Relaxed point defects in Bi3Te2S (P-3m1)

Each is one defect in a periodic cell, named by the atoms that it adds and removes. Nearby atoms may have rearranged, and its site needn't be the most stable one. Unless it was free, the lattice is the bulk crystal's, which may come from another functional.

One S vacancy (Bi42S13Te28, charge +2), relaxed in HSE06:
83
Lattice="8.6349 7.478 0 10.7936 -3.739 0 -4.3175 0 -24.0447" pbc="T T T"
S 4.254 2.525 -22.659
S 13.004 2.498 -22.653
S 0.016 2.623 -22.662
S 2.087 -1.115 -22.648
S 8.737 2.603 -22.647
S 6.44 6.182 -22.626
Bi 2.158 3.794 -21.488
Bi -0.115 0.074 -21.426
Bi 4.039 0.198 -21.369
Bi 8.9 0.264 -21.374
Bi 6.503 3.732 -21.426
Bi 10.833 3.902 -21.435
Bi 15.099 3.484 -21.34
Te 4.35 -2.458 -19.359
Te 8.638 -2.413 -19.371
Te 2.136 1.272 -19.414
Te 10.806 1.32 -19.414
Te 4.337 4.999 -19.394
Te 8.641 5.033 -19.426
Te 6.465 1.278 -19.346
Bi 2.19 -1.236 -17.316
Bi 6.474 -1.178 -17.342
Bi 8.592 2.555 -17.323
Bi 6.514 6.355 -17.334
Bi 4.353 2.483 -17.224
Bi -0.051 2.559 -17.225
Bi 12.997 2.614 -17.198
Te 0.024 0.029 -15.57
Te 8.609 0.04 -15.555
Te 2.171 3.772 -15.556
Te 6.48 3.802 -15.589
Te 10.777 3.762 -15.554
Te 4.319 -0.024 -15.544
Te 15.16 3.784 -15.536
Bi 8.634 -2.49 -12.891
Bi 2.16 1.28 -12.884
Bi 6.48 1.275 -12.884
Bi 10.79 1.259 -12.867
Bi 4.314 4.987 -12.862
Bi 8.633 4.991 -12.878
Bi 12.958 4.999 -12.893
Bi 10.783 -1.259 -11.195
Bi 2.159 -1.247 -11.212
Bi 6.478 -1.249 -11.209
Bi 4.317 2.476 -11.18
Bi 8.63 2.488 -11.178
Bi 12.948 2.495 -11.194
Bi 6.475 6.225 -11.188
Te -0.011 -0.032 -8.485
Te 4.314 -0.034 -8.481
Te 8.628 -0.021 -8.484
Te 12.945 -0.033 -8.485
Te 6.466 3.71 -8.483
Te 10.785 3.716 -8.484
Te 15.103 3.712 -8.483
Bi 8.632 -2.545 -6.741
Bi 2.162 1.192 -6.743
Bi 6.473 1.195 -6.728
Bi 10.792 1.195 -6.738
Bi 15.115 1.194 -6.731
Bi 8.633 4.929 -6.734
Bi 12.95 4.929 -6.726
Te 6.448 -1.296 -4.697
Te 10.779 -1.297 -4.703
Te 4.294 2.433 -4.709
Te 8.629 2.439 -4.706
Te 12.942 2.442 -4.692
Te 6.449 6.185 -4.709
Te 10.773 6.161 -4.696
Bi 0.023 -0.058 -2.62
Bi 4.347 -0.071 -2.625
Bi 8.665 -0.079 -2.623
Bi 12.958 -0.075 -2.62
Bi 6.497 3.67 -2.638
Bi 10.812 3.678 -2.622
Bi 15.128 3.659 -2.624
S 8.652 -2.545 -1.409
S 10.787 1.145 -1.398
S 2.126 1.195 -1.401
S 6.465 1.182 -1.433
S 15.111 1.187 -1.433
S 8.63 4.919 -1.431
S 12.947 4.925 -1.425

One S vacancy (Bi42S13Te28), relaxed in HSE06:
83
Lattice="8.6349 7.478 0 10.7936 -3.739 0 -4.3175 0 -24.0447" pbc="T T T"
S 2.15 -1.184 -22.595
S 4.306 2.497 -22.608
S 12.975 2.532 -22.591
S 0.013 2.583 -22.59
S 8.649 2.556 -22.605
S 6.436 6.266 -22.6
Bi -0.069 0.059 -21.403
Bi 4.253 0.062 -21.417
Bi 8.679 0.105 -21.392
Bi 2.159 3.782 -21.408
Bi 6.465 3.755 -21.414
Bi 10.796 3.817 -21.421
Bi 15.1 3.769 -21.408
Te 4.341 -2.451 -19.359
Te 8.627 -2.447 -19.367
Te 6.483 1.239 -19.359
Te 10.769 1.244 -19.364
Te 2.158 1.256 -19.365
Te 4.338 5.036 -19.353
Te 8.628 5.023 -19.364
Bi 12.918 2.53 -17.381
Bi 2.163 -1.235 -17.311
Bi 6.455 -1.2 -17.304
Bi 0.022 2.483 -17.276
Bi 8.615 2.513 -17.288
Bi 4.339 2.56 -17.341
Bi 6.462 6.278 -17.307
Te 4.3 0.001 -15.569
Te 8.617 0.006 -15.563
Te 6.479 3.746 -15.562
Te 10.805 3.731 -15.574
Te 15.086 3.741 -15.57
Te 2.184 3.765 -15.59
Te 0.01 -0.03 -15.548
Bi 8.626 -2.505 -12.888
Bi 2.145 1.247 -12.877
Bi 6.463 1.248 -12.875
Bi 10.783 1.242 -12.889
Bi 4.315 5.002 -12.855
Bi 8.637 4.987 -12.856
Bi 12.944 4.991 -12.863
Bi 2.151 -1.257 -11.168
Bi 6.475 -1.271 -11.185
Bi 10.774 -1.27 -11.194
Bi 4.298 2.476 -11.184
Bi 8.626 2.461 -11.189
Bi 12.927 2.472 -11.18
Bi 6.476 6.217 -11.169
Te 0 -0.007 -8.481
Te 4.326 -0.009 -8.483
Te 8.642 -0.005 -8.482
Te 12.953 -0.012 -8.483
Te 6.473 3.731 -8.483
Te 10.792 3.736 -8.487
Te 15.107 3.732 -8.485
Bi 8.637 -2.527 -6.734
Bi 2.17 1.208 -6.737
Bi 6.484 1.213 -6.733
Bi 10.8 1.217 -6.738
Bi 15.115 1.212 -6.74
Bi 12.955 4.948 -6.732
Bi 8.636 4.952 -6.735
Te 6.462 -1.278 -4.696
Te 10.79 -1.282 -4.702
Te 4.314 2.454 -4.703
Te 8.642 2.464 -4.698
Te 12.955 2.472 -4.689
Te 6.467 6.206 -4.698
Te 10.785 6.185 -4.69
Bi 8.673 -0.051 -2.631
Bi 12.978 -0.054 -2.625
Bi 0.022 -0.042 -2.626
Bi 4.351 -0.041 -2.626
Bi 6.507 3.691 -2.63
Bi 10.823 3.695 -2.623
Bi 15.134 3.69 -2.618
S 8.664 -2.519 -1.42
S 2.153 1.22 -1.419
S 6.482 1.205 -1.434
S 10.8 1.17 -1.416
S 15.119 1.203 -1.432
S 8.641 4.939 -1.432
S 12.962 4.947 -1.426

One S vacancy (Bi42S13Te28, charge -2), relaxed in HSE06:
83
Lattice="8.6349 7.478 0 10.7936 -3.739 0 -4.3175 0 -24.0447" pbc="T T T"
S 2.057 -1.189 -22.611
S 4.314 2.454 -22.588
S 8.664 2.533 -22.604
S 12.983 2.502 -22.567
S 0.044 2.602 -22.604
S 6.405 6.263 -22.571
Bi 8.623 -0.038 -21.639
Bi 4.228 -0.111 -21.532
Bi -0.138 0.039 -21.398
Bi 2.205 3.747 -21.362
Bi 6.453 3.7 -21.394
Bi 10.776 3.765 -21.39
Bi 15.029 3.843 -21.428
Te 8.601 -2.374 -19.36
Te 10.788 1.246 -19.375
Te 8.645 5.04 -19.378
Te 4.333 -2.424 -19.345
Te 2.153 1.231 -19.35
Te 6.485 1.228 -19.338
Te 4.358 5.048 -19.329
Bi 4.358 2.528 -17.441
Bi 12.819 2.472 -17.405
Bi 2.151 -1.208 -17.261
Bi 6.46 -1.229 -17.285
Bi 0.053 2.47 -17.342
Bi 8.595 2.482 -17.335
Bi 6.432 6.319 -17.314
Te 4.315 0.027 -15.552
Te 8.645 0.037 -15.574
Te 10.769 3.729 -15.569
Te 15.111 3.737 -15.569
Te 2.16 3.78 -15.616
Te 6.471 3.762 -15.618
Te 0.027 0.008 -15.525
Bi 8.638 -2.477 -12.874
Bi 2.144 1.263 -12.869
Bi 6.476 1.275 -12.866
Bi 10.79 1.25 -12.878
Bi 4.316 4.989 -12.876
Bi 8.636 4.99 -12.855
Bi 12.964 4.996 -12.882
Bi 2.166 -1.258 -11.181
Bi 6.478 -1.25 -11.186
Bi 10.789 -1.251 -11.164
Bi 4.311 2.483 -11.171
Bi 8.643 2.477 -11.166
Bi 12.954 2.484 -11.185
Bi 6.468 6.228 -11.183
Te 0.003 0.009 -8.475
Te 4.327 0.012 -8.48
Te 8.645 0.006 -8.47
Te 12.961 0.01 -8.478
Te 6.476 3.73 -8.483
Te 10.792 3.745 -8.471
Te 15.121 3.739 -8.478
Bi 8.648 -2.535 -6.718
Bi 2.165 1.224 -6.732
Bi 6.491 1.223 -6.723
Bi 10.804 1.213 -6.715
Bi 15.126 1.23 -6.727
Bi 8.644 4.94 -6.725
Bi 12.952 4.964 -6.725
Te 6.471 -1.266 -4.678
Te 10.796 -1.27 -4.677
Te 4.326 2.473 -4.688
Te 8.635 2.475 -4.698
Te 12.981 2.473 -4.686
Te 6.489 6.226 -4.683
Te 10.797 6.202 -4.689
Bi 0.04 -0.047 -2.589
Bi 4.341 -0.035 -2.622
Bi 8.661 -0.046 -2.587
Bi 12.974 -0.037 -2.605
Bi 6.494 3.702 -2.626
Bi 10.821 3.704 -2.615
Bi 15.138 3.703 -2.611
S 8.681 -2.509 -1.398
S 2.17 1.224 -1.402
S 6.481 1.23 -1.433
S 10.818 1.192 -1.403
S 15.124 1.222 -1.434
S 8.668 4.935 -1.422
S 12.954 4.96 -1.425

One S vacancy (Bi42S13Te28, charge -1, atomic moments summing to 0.7 μB), relaxed in HSE06:
83
Lattice="8.6349 7.478 0 10.7936 -3.739 0 -4.3175 0 -24.0447" pbc="T T T"
S 2.094 -1.191 -22.606
S 4.303 2.478 -22.589
S 12.973 2.511 -22.58
S 0.044 2.594 -22.605
S 8.668 2.56 -22.616
S 6.416 6.272 -22.581
Bi 8.65 0.037 -21.57
Bi 4.265 -0.068 -21.504
Bi -0.11 0.047 -21.389
Bi 6.45 3.731 -21.404
Bi 2.185 3.758 -21.376
Bi 10.778 3.804 -21.397
Bi 15.034 3.814 -21.432
Te 4.342 -2.422 -19.351
Te 8.611 -2.408 -19.357
Te 6.486 1.24 -19.36
Te 8.637 5.038 -19.375
Te 2.142 1.251 -19.339
Te 10.804 1.278 -19.346
Te 4.355 5.046 -19.344
Bi 0.047 2.481 -17.35
Bi 4.349 2.546 -17.396
Bi 12.862 2.489 -17.385
Bi 2.155 -1.224 -17.282
Bi 6.468 -1.208 -17.284
Bi 8.601 2.493 -17.322
Bi 6.446 6.312 -17.304
Te 4.303 0.019 -15.557
Te 8.628 0.038 -15.569
Te 10.78 3.726 -15.57
Te 2.175 3.769 -15.607
Te 6.473 3.759 -15.59
Te 15.118 3.753 -15.557
Te 0.019 0.008 -15.545
Bi 8.637 -2.484 -12.881
Bi 10.788 1.247 -12.868
Bi 2.152 1.261 -12.863
Bi 6.471 1.258 -12.869
Bi 4.313 4.993 -12.869
Bi 8.634 4.988 -12.855
Bi 12.953 4.989 -12.871
Bi 2.158 -1.259 -11.175
Bi 6.477 -1.262 -11.182
Bi 10.783 -1.262 -11.165
Bi 4.31 2.483 -11.169
Bi 8.631 2.471 -11.169
Bi 12.944 2.477 -11.176
Bi 6.469 6.225 -11.18
Te 0.008 -0.007 -8.48
Te 4.326 -0.006 -8.482
Te 8.642 -0.008 -8.481
Te 12.959 -0.008 -8.487
Te 6.474 3.734 -8.479
Te 10.795 3.737 -8.483
Te 15.11 3.732 -8.48
Bi 8.642 -2.537 -6.733
Bi 2.17 1.21 -6.736
Bi 6.482 1.212 -6.728
Bi 10.799 1.209 -6.736
Bi 15.116 1.21 -6.727
Bi 8.639 4.941 -6.73
Bi 12.955 4.945 -6.725
Te 6.469 -1.278 -4.688
Te 10.793 -1.281 -4.687
Te 4.322 2.458 -4.696
Te 8.638 2.465 -4.697
Te 12.963 2.47 -4.682
Te 6.48 6.205 -4.69
Te 10.788 6.192 -4.682
Bi 8.67 -0.058 -2.613
Bi 12.971 -0.055 -2.617
Bi 0.028 -0.045 -2.611
Bi 4.354 -0.043 -2.622
Bi 6.503 3.688 -2.627
Bi 10.815 3.698 -2.614
Bi 15.134 3.684 -2.614
S 8.671 -2.516 -1.408
S 2.154 1.222 -1.412
S 6.483 1.21 -1.431
S 10.807 1.164 -1.408
S 15.122 1.206 -1.433
S 8.648 4.935 -1.427
S 12.961 4.95 -1.427

P in place of one S atom (Bi42PS13Te28, charge -1), relaxed in r2SCAN+rVV10:
84
Lattice="8.6349 7.478 0 10.7936 -3.739 0 -4.3175 0 -24.0447" pbc="T T T"
P 6.487 -1.218 -23.038
S 2.178 -1.238 -22.797
S 0.019 2.506 -22.794
S 4.353 2.542 -22.796
S 8.615 2.537 -22.8
S 12.951 2.529 -22.795
S 6.511 6.294 -22.806
Bi 0.032 0.037 -21.564
Bi 4.427 -0.019 -21.646
Bi 8.533 -0.027 -21.641
Bi 2.164 3.774 -21.553
Bi 6.475 3.797 -21.565
Bi 10.779 3.757 -21.563
Bi 15.117 3.876 -21.645
Te 4.338 -2.462 -19.471
Te 8.644 -2.468 -19.469
Te 6.497 1.268 -19.475
Te 8.655 5.011 -19.458
Te 2.156 1.288 -19.432
Te 10.834 1.28 -19.438
Te 4.336 4.991 -19.436
Bi 0.032 2.503 -17.457
Bi 4.322 2.537 -17.453
Bi 12.941 2.499 -17.467
Bi 2.175 -1.215 -17.416
Bi 6.488 -1.224 -17.399
Bi 8.65 2.5 -17.411
Bi 6.469 6.254 -17.409
Te 0.012 0.001 -15.641
Te 4.325 0.007 -15.639
Te 8.651 0.003 -15.637
Te 2.168 3.74 -15.649
Te 6.484 3.731 -15.637
Te 10.808 3.735 -15.644
Te 15.115 3.736 -15.642
Bi 8.634 -2.477 -12.876
Bi 2.162 1.257 -12.878
Bi 6.477 1.253 -12.873
Bi 10.798 1.259 -12.886
Bi 4.325 4.998 -12.878
Bi 8.637 4.999 -12.881
Bi 12.958 4.997 -12.874
Bi 2.157 -1.257 -11.16
Bi 6.475 -1.257 -11.151
Bi 10.794 -1.251 -11.161
Bi 4.316 2.484 -11.157
Bi 8.637 2.485 -11.165
Bi 12.952 2.479 -11.162
Bi 6.477 6.226 -11.159
Te -0.009 0.008 -8.396
Te 4.307 0.003 -8.388
Te 8.624 0.006 -8.396
Te 12.944 0.002 -8.393
Te 6.465 3.739 -8.396
Te 10.787 3.739 -8.391
Te 15.098 3.742 -8.394
Bi 8.623 -2.518 -6.618
Bi 2.145 1.222 -6.611
Bi 6.467 1.219 -6.619
Bi 10.784 1.217 -6.614
Bi 15.099 1.219 -6.617
Bi 8.623 4.962 -6.622
Bi 12.942 4.96 -6.611
Te 6.467 -1.273 -4.565
Te 10.773 -1.27 -4.557
Te 4.305 2.468 -4.558
Te 8.618 2.468 -4.56
Te 12.929 2.464 -4.565
Te 6.465 6.206 -4.561
Te 10.776 6.221 -4.561
Bi -0.011 -0.041 -2.463
Bi 4.318 -0.044 -2.467
Bi 8.629 -0.041 -2.463
Bi 12.949 -0.046 -2.463
Bi 6.468 3.699 -2.459
Bi 10.785 3.707 -2.467
Bi 15.1 3.698 -2.471
S 8.606 -2.534 -1.24
S 2.157 1.207 -1.241
S 6.472 1.212 -1.24
S 10.781 1.222 -1.241
S 15.094 1.209 -1.24
S 8.62 4.955 -1.239
S 12.943 4.951 -1.248

P in place of one S atom (Bi42PS13Te28, charge +1), relaxed in r2SCAN+rVV10:
84
Lattice="8.6349 7.478 0 10.7936 -3.739 0 -4.3175 0 -24.0447" pbc="T T T"
P 6.482 -0.874 -23.097
S 4.322 2.587 -22.87
S 8.643 2.593 -22.866
S 2.151 -1.162 -22.809
S 12.965 2.473 -22.827
S 0.018 2.558 -22.823
S 6.49 6.229 -22.824
Bi 4.329 0.16 -21.652
Bi 0 0.083 -21.554
Bi 8.623 0.173 -21.649
Bi 15.108 3.606 -21.64
Bi 2.107 3.77 -21.566
Bi 6.481 3.767 -21.593
Bi 10.81 3.866 -21.56
Te 4.363 -2.416 -19.563
Te 4.346 5.07 -19.553
Te 8.607 -2.404 -19.535
Te 6.484 1.296 -19.491
Te 10.853 1.355 -19.457
Te 8.66 5.028 -19.521
Te 2.12 1.315 -19.441
Bi 2.175 -1.215 -17.483
Bi -0.012 2.539 -17.495
Bi 12.95 2.565 -17.469
Bi 6.495 -1.2 -17.428
Bi 4.312 2.53 -17.398
Bi 8.64 2.534 -17.429
Bi 6.483 6.341 -17.445
Te 0.037 0.034 -15.684
Te 4.308 0.021 -15.653
Te 2.142 3.792 -15.685
Te 6.475 3.812 -15.673
Te 10.811 3.765 -15.663
Te 8.623 0.035 -15.645
Te 15.144 3.776 -15.641
Bi 8.652 -2.474 -12.894
Bi 2.16 1.282 -12.892
Bi 6.476 1.28 -12.879
Bi 10.782 1.262 -12.858
Bi 4.312 4.995 -12.859
Bi 8.636 5.005 -12.878
Bi 12.962 5.003 -12.878
Bi 10.797 -1.26 -11.155
Bi 2.162 -1.233 -11.182
Bi 6.493 -1.244 -11.183
Bi 4.31 2.475 -11.151
Bi 12.943 2.495 -11.157
Bi 6.474 6.239 -11.168
Bi 8.625 2.5 -11.149
Te 0.003 -0.058 -8.371
Te 4.33 -0.035 -8.378
Te 8.639 -0.015 -8.391
Te 12.951 0.024 -8.407
Te 6.444 3.717 -8.363
Te 10.764 3.726 -8.397
Te 15.104 3.728 -8.385
Bi 2.157 1.244 -6.684
Bi 8.644 -2.534 -6.605
Bi 6.499 1.196 -6.598
Bi 10.776 1.207 -6.594
Bi 15.085 1.229 -6.579
Bi 8.61 4.881 -6.582
Bi 12.94 4.9 -6.621
Te 6.464 -1.33 -4.554
Te 10.798 -1.278 -4.555
Te 4.34 2.463 -4.557
Te 8.651 2.424 -4.515
Te 12.895 2.442 -4.513
Te 6.462 6.199 -4.508
Te 10.765 6.194 -4.483
Bi -0.036 -0.015 -2.46
Bi 4.393 -0.026 -2.474
Bi 15.046 3.594 -2.487
Bi 6.505 3.66 -2.483
Bi 10.792 3.948 -2.481
Bi 8.551 -0.248 -2.422
Bi 13.042 -0.224 -2.419
S 8.551 -2.615 -1.191
S 15.128 1.145 -1.231
S 2.224 1.151 -1.195
S 6.48 1.166 -1.212
S 8.633 5.03 -1.239
S 12.932 5.018 -1.228
S 10.787 0.387 -0.756

Bi in place of one Te atom (Bi43S14Te27, charge -1), relaxed in r2SCAN+rVV10:
84
Lattice="8.6349 7.478 0 10.7936 -3.739 0 -4.3175 0 -24.0447" pbc="T T T"
S 2.161 -1.226 -22.771
S 6.468 -1.215 -22.775
S 0.001 2.495 -22.771
S 4.321 2.515 -22.778
S 8.652 2.517 -22.774
S 12.953 2.514 -22.778
S 6.478 6.258 -22.779
Bi 4.31 0.025 -21.551
Bi 8.628 0.023 -21.559
Bi 2.152 3.757 -21.56
Bi 6.477 3.763 -21.561
Bi 15.104 3.766 -21.561
Bi -0.004 0.017 -21.548
Bi 10.793 3.763 -21.548
Te 4.328 -2.479 -19.452
Te 8.641 -2.48 -19.456
Te 2.165 1.26 -19.45
Te 6.484 1.257 -19.458
Te 10.797 1.254 -19.456
Te 4.324 4.997 -19.461
Te 8.639 4.991 -19.45
Bi 2.161 -1.237 -17.396
Bi 6.479 -1.235 -17.396
Bi 0.002 2.503 -17.396
Bi 4.322 2.504 -17.398
Bi 8.637 2.504 -17.397
Bi 12.954 2.505 -17.402
Bi 6.478 6.245 -17.397
Te 0.004 -0.014 -15.621
Te 4.321 -0.018 -15.623
Te 8.636 -0.015 -15.623
Te 2.165 3.726 -15.625
Te 6.479 3.725 -15.622
Te 10.797 3.72 -15.623
Te 15.109 3.724 -15.626
Bi 8.637 -2.484 -12.89
Bi 2.164 1.256 -12.89
Bi 6.479 1.264 -12.889
Bi 10.795 1.263 -12.881
Bi 4.321 5.006 -12.875
Bi 8.637 5.001 -12.867
Bi 12.947 4.998 -12.884
Bi 6.472 -1.251 -11.178
Bi 10.793 -1.255 -11.176
Bi 2.159 -1.246 -11.157
Bi 4.314 2.482 -11.17
Bi 8.633 2.482 -11.154
Bi 12.948 2.488 -11.162
Bi 6.473 6.227 -11.149
Te 0.017 0.009 -8.45
Te 10.763 3.742 -8.458
Te 6.465 3.769 -8.452
Te 4.336 0.017 -8.415
Te 8.631 -0.004 -8.419
Te 12.942 0.006 -8.444
Te 15.101 3.764 -8.416
Bi 2.157 1.23 -6.67
Bi 15.117 1.24 -6.675
Bi 10.787 1.252 -6.674
Bi 8.632 4.979 -6.703
Bi 8.6 -2.481 -6.593
Bi 6.484 1.199 -6.597
Bi 12.984 4.999 -6.593
Bi 6.461 -1.26 -4.581
Te 10.782 -1.259 -4.603
Te 4.312 2.477 -4.605
Te 8.646 2.477 -4.603
Te 12.942 2.479 -4.601
Te 6.448 6.2 -4.598
Te 10.765 6.239 -4.603
Bi 0.009 -0.007 -2.497
Bi 4.357 -0.044 -2.518
Bi 8.607 -0.04 -2.521
Bi 12.962 -0.026 -2.481
Bi 6.465 3.708 -2.498
Bi 10.812 3.702 -2.501
Bi 15.131 3.752 -2.526
S 8.62 -2.505 -1.268
S 15.114 1.143 -1.265
S 2.078 1.247 -1.265
S 6.468 1.207 -1.266
S 10.843 1.263 -1.272
S 8.627 4.962 -1.282
S 12.956 4.965 -1.276

Bi in place of one Te atom (Bi43S14Te27, charge +1), loosely relaxed in r2SCAN+rVV10:
84
Lattice="8.6349 7.478 0 10.7936 -3.739 0 -4.3175 0 -24.0447" pbc="T T T"
S 6.503 -1.218 -22.752
S 0.035 2.493 -22.77
S 4.284 2.476 -22.779
S 8.665 2.592 -22.784
S 6.509 6.24 -22.782
S 12.973 2.51 -22.736
S 2.332 -1.301 -22.452
Bi 8.651 0.043 -21.576
Bi 6.475 3.771 -21.565
Bi 0.003 0.021 -21.491
Bi 2.169 3.738 -21.534
Bi 15.126 3.75 -21.541
Bi 4.411 0.033 -21.42
Bi 10.834 3.699 -21.421
Te 8.679 -2.463 -19.479
Te 4.384 -2.505 -19.395
Te 10.811 1.207 -19.395
Te 2.184 1.26 -19.415
Te 6.572 1.289 -19.416
Te 4.342 4.997 -19.446
Te 8.628 4.983 -19.43
Bi 2.172 -1.247 -17.378
Bi 6.504 -1.225 -17.36
Bi 0.012 2.486 -17.353
Bi 4.336 2.512 -17.371
Bi 12.975 2.497 -17.367
Bi 6.486 6.245 -17.383
Bi 8.67 2.508 -17.341
Te 0.017 -0.04 -15.581
Te 4.341 -0.019 -15.595
Te 8.657 -0.016 -15.555
Te 2.175 3.706 -15.576
Te 6.497 3.745 -15.584
Te 10.839 3.74 -15.566
Te 15.125 3.741 -15.591
Bi 8.633 -2.48 -12.92
Bi 2.155 1.241 -12.912
Bi 6.47 1.262 -12.893
Bi 10.791 1.254 -12.88
Bi 4.318 5.004 -12.906
Bi 8.647 4.994 -12.882
Bi 12.957 4.987 -12.889
Bi 2.163 -1.253 -11.169
Bi 6.487 -1.259 -11.189
Bi 10.783 -1.28 -11.2
Bi 4.306 2.49 -11.199
Bi 8.623 2.485 -11.167
Bi 12.953 2.479 -11.183
Bi 6.475 6.233 -11.199
Te 6.358 3.809 -8.593
Te -0.021 -0.023 -8.511
Te 4.3 0.013 -8.507
Te 8.636 0.038 -8.486
Te 12.874 0.012 -8.458
Te 10.75 3.728 -8.506
Te 15.099 3.81 -8.504
Bi 6.417 1.257 -6.799
Bi 15.037 1.286 -6.762
Bi 8.56 4.947 -6.843
Bi 8.542 -2.401 -6.69
Bi 2.099 1.204 -6.738
Bi 12.956 4.967 -6.675
Bi 10.766 1.289 -6.641
Bi 6.449 -1.187 -4.692
Te 4.292 2.602 -4.699
Te 10.637 6.126 -4.721
Te 10.784 -1.262 -4.608
Te 12.904 2.544 -4.585
Te 6.423 6.197 -4.559
Te 8.569 2.467 -4.494
Bi 4.073 0.105 -2.907
Bi 8.628 -0.203 -2.559
Bi 15.231 3.894 -2.58
Bi 0.048 -0.013 -2.544
Bi 12.941 0.064 -2.525
Bi 10.517 3.519 -2.538
Bi 6.338 3.981 -2.515
S 8.696 -2.549 -1.26
S 10.777 1.198 -1.269
S 2.09 1.27 -1.335
S 15.079 1.302 -1.269
S 8.537 4.986 -1.281
S 6.1 0.16 -1.087
S 5.085 -1.645 -1.047

Bi in place of one Te atom (Bi43S14Te27, atomic moments summing to 0.6 μB), loosely relaxed in r2SCAN+rVV10:
84
Lattice="8.6349 7.478 0 10.7936 -3.739 0 -4.3175 0 -24.0447" pbc="T T T"
S 0.024 2.485 -22.759
S 4.294 2.473 -22.766
S 8.666 2.585 -22.776
S 6.511 6.246 -22.775
S 6.503 -1.215 -22.748
S 12.974 2.516 -22.737
S 2.325 -1.293 -22.459
Bi 8.657 0.037 -21.57
Bi 6.487 3.771 -21.562
Bi 0.008 0.019 -21.487
Bi 2.172 3.74 -21.541
Bi 15.132 3.755 -21.542
Bi 4.408 0.035 -21.417
Bi 10.838 3.704 -21.422
Te 8.675 -2.465 -19.47
Te 4.38 -2.503 -19.39
Te 10.814 1.21 -19.396
Te 2.184 1.268 -19.413
Te 6.567 1.292 -19.411
Te 4.339 4.997 -19.446
Te 8.63 4.982 -19.423
Bi 2.175 -1.242 -17.373
Bi 6.506 -1.224 -17.355
Bi 4.338 2.514 -17.373
Bi 12.979 2.498 -17.366
Bi 6.489 6.247 -17.379
Bi 0.017 2.489 -17.349
Bi 8.673 2.51 -17.342
Te 0.016 -0.035 -15.574
Te 4.341 -0.014 -15.59
Te 2.178 3.708 -15.573
Te 6.5 3.745 -15.585
Te 10.839 3.742 -15.563
Te 15.128 3.738 -15.587
Te 8.661 -0.015 -15.55
Bi 8.64 -2.474 -12.91
Bi 2.155 1.258 -12.905
Bi 6.469 1.284 -12.897
Bi 10.786 1.274 -12.89
Bi 4.316 5.013 -12.897
Bi 8.639 5.004 -12.873
Bi 12.954 5.001 -12.89
Bi 10.788 -1.252 -11.205
Bi 2.164 -1.243 -11.172
Bi 6.486 -1.238 -11.205
Bi 4.304 2.497 -11.204
Bi 8.627 2.49 -11.168
Bi 12.945 2.492 -11.191
Bi 6.47 6.247 -11.192
Te 6.361 3.824 -8.581
Te -0.008 0.01 -8.523
Te 4.29 0.018 -8.515
Te 8.631 -0.005 -8.462
Te 12.891 0.044 -8.466
Te 10.743 3.741 -8.507
Te 15.089 3.832 -8.51
Bi 6.435 1.23 -6.796
Bi 8.545 4.976 -6.825
Bi 2.101 1.239 -6.739
Bi 10.752 1.284 -6.655
Bi 15.064 1.312 -6.746
Bi 12.952 4.974 -6.69
Bi 8.561 -2.516 -6.609
Bi 6.438 -1.19 -4.694
Te 4.312 2.612 -4.687
Te 10.634 6.142 -4.744
Te 10.777 -1.243 -4.616
Te 12.911 2.552 -4.598
Te 6.428 6.192 -4.619
Te 8.573 2.492 -4.517
Bi 4.072 0.099 -2.925
Bi 8.598 -0.162 -2.564
Bi 0.018 -0.03 -2.583
Bi 15.249 3.856 -2.609
Bi 12.96 0.061 -2.531
Bi 10.532 3.553 -2.543
Bi 6.347 3.782 -2.368
S 2.07 1.264 -1.363
S 8.693 -2.533 -1.289
S 10.774 1.217 -1.293
S 15.078 1.255 -1.256
S 8.547 4.972 -1.284
S 5.054 -1.721 -1.072
S 6.06 0.116 -1.109
